Relaxed structures from a DFT study of these cases:
- solid Hf(C5H5)(NMe2)2Cl; molecular crystal, 4 formula units per primitive cell, hypothetical packing copied from the Ti analogue
- gaseous Hf(C5H5)(NMe2)2Cl; 4 formula units per primitive cell, hypothetical packing copied from the Ti analogue

They can include metastable forms, forms that only their symmetry keeps from distorting, and reference structures, such as a clean host or a free molecule. Many lattices were held, and may come from another functional.

The crystal (HfC9H17N2Cl), relaxed in rev-vdW-DF2 with the lattice free:
{"group": "P2_1/c", "cell": {"a": 9.494, "b": 11.127, "c": 13.115, "beta": 119.77}, "sites": [["C", "4e", 0.0343, 0.2253, 0.5374], ["C", "4e", 0.0456, 0.643, 0.2675], ["C", "4e", 0.0563, 0.5304, 0.3223], ["C", "4e", 0.159, 0.5712, 0.9856], ["C", "4e", 0.1915, 0.6603, 0.2638], ["C", "4e", 0.2081, 0.0228, 0.8503], ["C", "4e", 0.2907, 0.5568, 0.3137], ["C", "4e", 0.4429, 0.2144, 0.5504], ["C", "4e", 0.462, 0.1955, 0.3747], ["Cl", "4e", 0.3073, 0.5386, 0.6392], ["H", "4e", 0.0352, 0.5079, 0.66], ["H", "4e", 0.0522, 0.1883, 0.4663], ["H", "4e", 0.0548, 0.2064, 0.2634], ["H", "4e", 0.0568, 0.1769, 0.0411], ["H", "4e", 0.0613, 0.5262, 0.9069], ["H", "4e", 0.1292, 0.1854, 0.6214], ["H", "4e", 0.1665, 0.5279, 0.0642], ["H", "4e", 0.2206, 0.7385, 0.2275], ["H", "4e", 0.2555, 0.1075, 0.8962], ["H", "4e", 0.2739, 0.5549, 0.9864], ["H", "4e", 0.311, 0.2321, 0.495], ["H", "4e", 0.3389, 0.2309, 0.314], ["H", "4e", 0.411, 0.5422, 0.3248], ["H", "4e", 0.4529, 0.0964, 0.3779], ["H", "4e", 0.4561, 0.1167, 0.5701], ["H", "4e", 0.4625, 0.7147, 0.1661], ["H", "4e", 0.4863, 0.2369, 0.1334], ["Hf", "4e", 0.2617, 0.6643, 0.4734], ["N", "4e", 0.1283, 0.6996, 0.9835], ["N", "4e", 0.4683, 0.7497, 0.0084]]}

A free molecule (9 C, 1 Cl, 17 H, 1 Hf and 2 N atoms), relaxed in rev-vdW-DF2:
30
pbc="F F F"
H 0.641 2.14 2.768
H -0.078 0.571 3.221
H -0.81 1.539 1.909
H 2.835 1.009 2.321
H 2.877 -0.357 1.188
H 2.112 -0.559 2.795
H -2.713 1.246 -2.294
H -3.19 1.335 -0.579
H -2.779 -0.241 -1.306
H -1.942 -1.924 0.176
H 0.343 -2.469 1.499
H -1.364 -1.775 -2.467
H 2.339 -2.62 -0.321
H 1.28 -2.195 -2.762
H -1.403 2.974 -0.136
H -0.892 2.904 -1.856
H 0.28 2.568 -0.558
Cl 2.325 0.781 -1.841
N 0.983 0.573 1.378
N -1.126 1.005 -0.908
C 0.146 1.235 2.359
C 2.252 0.144 1.946
C -2.51 0.822 -1.289
C -0.963 -2.063 -0.277
C 0.24 -2.352 0.422
C -0.659 -1.994 -1.668
C 1.288 -2.433 -0.535
C 0.727 -2.222 -1.826
C -0.772 2.427 -0.864
Hf 0.532 -0.07 -0.496
